Relaxed structures: I4/mmm In(101) on P42/mnm GeO2(100)

8 cells of In(101) on 6 of GeO2(100), with [10-1] along [001]; the film is strained by −0.2% and −0.2% in the plane and +0.6% along its normal. The learned potential PET-MAD placed the film on the substrate, for up to three pairs of terminations. DFT then relaxed up to 6 Å on each side of the interface, with the rest of the substrate held and the rest of the film rigid, and the same atoms of each slab alone.

The interface (Ge48In40O96), relaxed in r2SCAN+rVV10:
184
Lattice="5.7505 0 0 0 13.1987 0 0 0 44.8" pbc="T T F"
O 2.874 1.603 6.987
O 5.75 1.603 6.987
O 2.874 6.002 6.987
O 5.75 6.002 6.987
O 2.874 10.402 6.987
O 5.75 10.402 6.987
Ge 1.437 2.125 7.959
Ge 4.312 2.125 7.959
Ge 1.437 6.524 7.959
Ge 4.312 6.524 7.959
Ge 1.437 10.924 7.959
Ge 4.312 10.924 7.959
O 0 3.203 8.73
O 2.875 3.203 8.73
O 0 7.603 8.73
O 2.875 7.603 8.73
O 0 12.002 8.73
O 2.875 12.002 8.73
O 1.438 0.923 9.344
O 4.313 0.923 9.344
O 1.438 5.323 9.344
O 4.313 5.323 9.344
O 1.438 9.722 9.344
O 4.313 9.722 9.344
Ge 0 0.002 10.158
Ge 2.875 0.002 10.158
Ge 0 4.402 10.158
Ge 2.875 4.402 10.158
Ge 0 8.802 10.158
Ge 2.875 8.802 10.158
O 1.438 3.545 11.002
O 4.313 3.545 11.002
O 1.438 7.944 11.002
O 4.313 7.944 11.002
O 1.438 12.344 11.002
O 4.313 12.344 11.002
O 0 1.345 11.509
O 2.875 1.345 11.509
O 0 5.744 11.509
O 2.875 5.744 11.509
O 0 10.144 11.509
O 2.875 10.144 11.509
Ge 1.438 2.2 12.361
Ge 4.313 2.2 12.361
Ge 1.438 6.599 12.361
Ge 4.313 6.599 12.361
Ge 1.438 10.999 12.361
Ge 4.313 10.999 12.361
O 0 3.055 13.216
O 2.875 3.055 13.216
O 0 7.455 13.216
O 2.875 7.455 13.216
O 0 11.855 13.216
O 2.875 11.855 13.216
O 1.438 0.856 13.705
O 4.313 0.856 13.705
O 1.438 5.255 13.705
O 4.313 5.255 13.705
O 1.438 9.655 13.705
O 4.313 9.655 13.705
Ge 0 0 14.56
Ge 2.875 0 14.56
Ge 0 4.4 14.56
Ge 2.875 4.4 14.56
Ge 0 8.799 14.56
Ge 2.875 8.799 14.56
O 1.438 3.544 15.416
O 4.313 3.544 15.416
O 1.438 7.943 15.416
O 4.313 7.943 15.416
O 1.438 12.343 15.416
O 4.313 12.343 15.416
O 0 1.344 15.905
O 2.875 1.344 15.905
O 0 5.744 15.905
O 2.875 5.744 15.905
O 0 10.143 15.905
O 2.875 10.143 15.905
Ge 1.438 2.2 16.76
Ge 4.313 2.2 16.76
Ge 1.438 6.599 16.76
Ge 4.313 6.599 16.76
Ge 1.438 10.999 16.76
Ge 4.313 10.999 16.76
O 0 3.055 17.616
O 2.875 3.055 17.616
O 0 7.455 17.616
O 2.875 7.455 17.616
O 0 11.855 17.616
O 2.875 11.855 17.616
O 1.438 0.856 18.104
O 4.313 0.856 18.104
O 1.438 5.255 18.104
O 4.313 5.255 18.104
O 1.438 9.655 18.104
O 4.313 9.655 18.104
Ge 0 0 18.96
Ge 2.875 0 18.96
Ge 0 4.4 18.96
Ge 2.875 4.4 18.96
Ge 0 8.799 18.96
Ge 2.875 8.799 18.96
O 1.438 3.542 19.818
O 4.312 3.545 19.822
O 1.437 7.941 19.819
O 4.313 7.948 19.824
O 1.437 12.342 19.819
O 4.313 12.341 19.82
O 2.875 1.333 20.339
O 5.746 1.335 20.335
O 0 5.737 20.334
O 2.876 5.731 20.341
O -0.001 10.132 20.339
O 2.872 10.133 20.339
Ge 1.435 2.207 21.159
Ge 4.311 2.208 21.163
Ge 1.437 6.605 21.164
Ge 4.314 6.607 21.162
Ge 1.435 11.007 21.164
Ge 4.311 11.004 21.163
O 2.872 3.114 22.002
O 5.749 3.117 22
O 2.876 7.513 22
O 5.749 7.522 21.998
O 2.872 11.913 22.005
O 5.748 11.92 22
O 1.435 1.005 22.604
O 4.309 1.002 22.621
O 1.436 5.399 22.616
O 4.304 5.409 22.618
O 1.436 9.807 22.629
O 4.305 9.795 22.604
Ge 2.874 4.344 23.358
Ge 5.74 4.348 23.354
Ge 2.869 8.746 23.353
Ge 5.745 8.752 23.353
Ge 2.867 13.149 23.356
Ge 5.75 13.149 23.357
O 1.429 8.16 24.347
O 1.429 3.79 24.372
O 4.309 3.773 24.354
O 4.307 8.221 24.382
O 1.433 12.617 24.377
O 4.307 12.567 24.358
In 4.219 2.169 26.721
In 1.338 7.091 26.683
In 1.361 3.755 26.847
In 4.22 12.004 26.767
In 1.343 0.47 26.904
In 4.201 5.461 26.915
In 4.231 8.719 26.892
In 1.33 10.4 26.865
In 4.976 0.354 29.597
In 4.998 3.641 29.588
In 2.106 8.588 29.575
In 2.12 11.906 29.641
In 2.124 2.015 29.689
In 2.102 5.313 29.658
In 4.999 6.965 29.675
In 4.979 10.268 29.697
In 2.802 0.336 32.323
In 5.677 1.985 32.323
In 2.802 3.635 32.323
In 5.677 5.285 32.323
In 2.802 6.935 32.323
In 5.677 8.585 32.323
In 2.802 10.235 32.323
In 5.677 11.884 32.323
In 0.909 0.327 34.968
In 3.785 1.977 34.968
In 0.909 3.626 34.968
In 3.785 5.276 34.968
In 0.909 6.926 34.968
In 3.785 8.576 34.968
In 0.909 10.226 34.968
In 3.785 11.876 34.968
In 4.766 0.33 37.681
In 1.891 1.98 37.681
In 4.766 3.63 37.681
In 1.891 5.279 37.681
In 4.766 6.929 37.681
In 1.891 8.579 37.681
In 4.766 10.229 37.681
In 1.891 11.879 37.681

The strained slab of I4/mmm In(101) alone (In40), relaxed in r2SCAN+rVV10:
40
Lattice="5.7505 0 0 0 13.1987 0 0 0 24" pbc="T T F"
In 1.144 0.331 6.571
In 4.02 1.981 6.571
In 1.144 3.631 6.571
In 4.02 5.281 6.571
In 1.144 6.931 6.572
In 4.019 8.581 6.571
In 1.144 10.23 6.571
In 4.02 11.88 6.572
In 5.037 0.326 9.312
In 2.162 1.975 9.312
In 5.037 3.625 9.312
In 2.162 5.275 9.312
In 5.037 6.925 9.312
In 2.162 8.575 9.312
In 5.037 10.224 9.312
In 2.162 11.874 9.312
In 2.998 0.324 11.988
In 0.123 1.973 11.988
In 2.998 3.623 11.988
In 0.123 5.273 11.988
In 2.998 6.923 11.988
In 0.123 8.573 11.988
In 2.998 10.223 11.988
In 0.123 11.873 11.988
In 1.106 0.315 14.633
In 3.981 1.965 14.633
In 1.106 3.615 14.633
In 3.981 5.264 14.633
In 1.106 6.914 14.633
In 3.981 8.564 14.633
In 1.106 10.214 14.633
In 3.981 11.864 14.633
In 4.962 0.318 17.345
In 2.087 1.968 17.345
In 4.962 3.618 17.345
In 2.087 5.267 17.345
In 4.962 6.917 17.345
In 2.087 8.567 17.345
In 4.962 10.217 17.345
In 2.087 11.867 17.345
